Relaxed surfaces of Ag2CdGeS4 (Pc)

Miller indices refer to the conventional cell with roughly a = 6.6 Å, b = 6.9 Å, c = 10.3 Å, beta = 129.6°. A slab's termination, or an adsorbate's site, needn't be the most stable one. Unless it was free, the lattice is the bulk crystal's, which may come from another functional.

A (010) slab (8 Ag, 4 Cd, 4 Ge and 16 S atoms), relaxed in r2SCAN+rVV10:
32
Lattice="6.6121 0 0 -0.0535 7.9831 0 0 0 25.8253" pbc="T T F"
S 3.846 6.286 6.935
S 3.957 1.932 7.148
Ag 6.009 5.824 7.893
Cd 6.259 1.948 7.993
S 0.981 7.885 8.031
Ge 3.276 0.039 8.118
Ag 3.456 4.2 8.291
S 0.843 4.016 8.738
S 4.044 0.053 10.248
Ag 6.547 7.941 10.365
S 4.359 3.986 10.716
Ge 6.584 4.035 10.798
Ag 3.129 1.958 11.626
Cd 3.218 6.057 11.603
S 0.636 2.134 11.758
S 0.671 5.898 11.785
S 4.004 1.906 14.041
S 3.916 6.125 14.067
Cd 6.55 2.065 14.222
Ag 6.408 5.95 14.2
Ge 3.304 0.044 15.027
S 1.026 7.978 15.11
Ag 3.267 3.949 15.46
S 0.711 4.045 15.578
S 4.176 0.025 17.087
Ag 0.177 0.208 17.534
Ge 6.555 4.031 17.708
S 4.314 3.894 17.794
Cd 2.927 5.94 17.832
Ag 2.729 1.833 17.932
S 0.624 5.924 18.677
S 0.567 2.294 18.89

A (011) slab (8 Ag, 4 Cd, 4 Ge and 16 S atoms), relaxed in r2SCAN+rVV10 with the first 12 atoms held:
32
Lattice="6.6121 0 0 -0.0535 10.5334 0 0 0 23.8006" pbc="T T F"
S 3.952 6.106 10.066
Ag 6.437 6.001 10.263
S 0.673 1.558 10.9
Ag 3.158 1.347 10.975
S 4.04 9.545 11.193
Ag -0.035 9.648 11.392
Ag 3.298 5.256 12.408
S 0.76 5.437 12.54
Cd 6.547 3.071 12.815
S 4.017 2.844 12.863
Cd 3.214 8.921 13.492
S 0.684 8.84 13.709
S 0.597 1.053 7.244
S 3.95 8.725 7.613
Ag 2.872 0.385 7.868
Cd 6.204 9.537 8.215
S 0.505 4.388 8.383
S 4.285 2.24 8.792
Ge 6.525 2.343 8.932
Cd 2.842 4.216 9.018
S 1.015 8.09 9.627
Ge 3.23 8.166 9.641
S 4.339 6.772 14.162
Ge 6.569 6.778 14.182
Ag 6.251 0.199 14.854
Ge 3.293 2.098 14.901
S 1.034 2.196 14.923
S 3.882 0.009 15.311
Ag 2.89 5.347 15.73
Ag 6.244 4.068 16.034
S 0.681 6.288 16.17
S 3.991 3.318 16.566

A (032) slab (24 Ag, 12 Cd, 12 Ge and 48 S atoms), relaxed in r2SCAN+rVV10 with the first 47 atoms held:
96
Lattice="6.6121 0 0 -0.1604 27.6128 0 0 0 28.1621" pbc="T T F"
Ag 6.437 3.992 11.207
S 4.301 10.935 11.2
Ge 6.521 10.948 11.173
S 3.91 17.67 11.178
Cd 6.44 17.902 11.173
Ag 3.191 20.124 11.186
S 0.654 20.277 11.35
S 4.04 7.297 12.789
Cd 3.107 23.519 12.942
Ag -0.035 7.36 13.004
Ag 3.105 9.632 13.015
S 0.619 9.852 12.981
S 3.899 14.476 13.02
S 0.969 16.561 12.983
Ge 3.188 16.591 12.986
S 0.577 23.398 13.14
S 4.017 0.401 13.165
Cd 6.547 0.633 13.16
Ag 3.298 2.855 13.173
Ag 6.384 14.336 13.193
S 4.248 21.28 13.187
Ge 6.467 21.292 13.16
S 0.76 3.009 13.337
S 3.986 17.641 14.776
Cd 3.214 6.251 14.929
Ag -0.088 17.705 14.991
Ag 3.051 19.976 15.002
S 0.566 20.197 14.968
S 3.845 24.821 15.007
S 0.915 26.906 14.97
Ge 3.134 26.935 14.973
Ge 6.574 4.024 15.146
S 0.684 6.13 15.127
Cd 6.494 10.978 15.147
S 4.355 4.011 15.173
S 3.964 10.746 15.151
Ag 3.245 13.2 15.16
Ag 6.33 24.68 15.18
S 0.707 13.353 15.323
S 4.093 0.373 16.763
Cd 3.161 16.595 16.916
Ag 0.019 0.436 16.978
Ag 3.158 2.708 16.989
S 0.673 2.928 16.955
S 3.952 7.552 16.993
S 1.022 9.637 16.957
Ge 3.241 9.667 16.96
S 3.701 24.391 7.147
S 0.341 27.241 7.307
Cd 5.97 25.04 7.886
Ag 2.625 26.497 7.87
S 3.565 21.203 8.882
S 0.751 23.262 8.901
S 4.204 0.628 9.014
Ge 2.999 23.307 8.973
S 0.487 2.738 9.059
S 3.934 7.183 9.121
Ge 6.45 0.632 9.17
S 0.595 9.997 9.285
Cd 2.817 2.533 9.734
Cd 6.212 7.815 9.826
Ag 5.786 21.438 9.756
Ag 2.909 9.346 9.871
S 3.781 24.531 10.718
Ag 6.349 24.463 10.946
S 0.385 27.072 10.943
S 1.019 6.158 10.985
Ge 3.231 6.253 11.009
S 0.472 13.076 11.021
Ag 2.931 26.962 10.982
S 3.989 4.168 11.129
Cd 2.825 12.889 11.545
Ag 6.287 7.689 16.677
S 0.656 16.456 16.994
S 3.912 21.126 17.113
S 4.283 14.352 17.166
Ge 6.506 14.364 17.179
Cd 6.454 21.34 17.21
S 0.642 23.765 17.343
Ag 3.191 23.576 17.361
Ag 6.258 11.295 18.403
Ag 2.812 12.672 18.444
Ag 6.221 18.112 18.497
Cd 2.873 26.457 18.458
S 3.96 10.543 18.824
S 0.603 13.492 19.038
S 3.851 17.859 18.974
Ge 3.261 19.987 18.964
S 0.992 20.043 19.064
S 0.563 26.97 19.123
Ge -0.116 24.849 19.196
S 4.268 24.676 19.395
Ag 6.298 21.774 20.456
Ag 2.61 22.809 20.59
S 4.03 20.875 20.81
S 0.594 23.996 21.082

A (100) slab (12 Ag, 6 Cd, 6 Ge and 24 S atoms), relaxed in r2SCAN+rVV10 with the first 20 atoms held:
48
Lattice="6.8719 0 0 0 10.3318 0 0 0 28.8534" pbc="T T F"
S 2.268 4.064 11.435
S 4.603 9.23 11.435
Ag 5.824 0.992 12.309
Ag 1.048 6.158 12.309
S 1.262 0.316 13.121
S 5.61 5.482 13.121
Ag 2.188 2.647 13.488
Ag 4.684 7.813 13.488
S 4.595 2.177 14.213
S 2.277 7.343 14.213
Ge 5.627 4.054 14.82
Ge 1.245 9.22 14.82
S 0.83 3.532 15.424
S 6.042 8.698 15.424
Cd 4.707 0.414 16.039
Cd 2.165 5.58 16.039
S 4.603 5.033 16.544
S 2.268 10.199 16.544
Ag 1.048 1.961 17.418
Ag 5.824 7.127 17.418
S 1.46 4.079 7.69
S 5.412 9.244 7.69
Ag 0.59 0.05 8.119
Ag 6.282 5.216 8.119
Ag 4.903 1.096 8.795
Ag 1.969 6.262 8.795
S 2.417 1.131 9.177
S 4.455 6.297 9.177
Ge 1.366 3.06 9.662
Ge 5.506 8.226 9.662
S 6.133 2.568 10.281
S 0.738 7.733 10.281
Cd 4.721 4.526 11.044
Cd 2.151 9.692 11.044
S 5.583 1.399 18.171
S 1.289 6.565 18.171
Ag 4.85 3.772 18.83
Ag 2.022 8.938 18.83
S 2.339 3.331 19.081
S 4.533 8.497 19.081
Ge 1.325 5.163 19.951
Ge 5.547 10.329 19.951
Cd 2.298 1.283 20.533
Cd 4.574 6.449 20.533
S 6.205 4.594 20.723
S 0.667 9.76 20.723
S 4.459 0.842 21.613
S 2.413 6.008 21.613
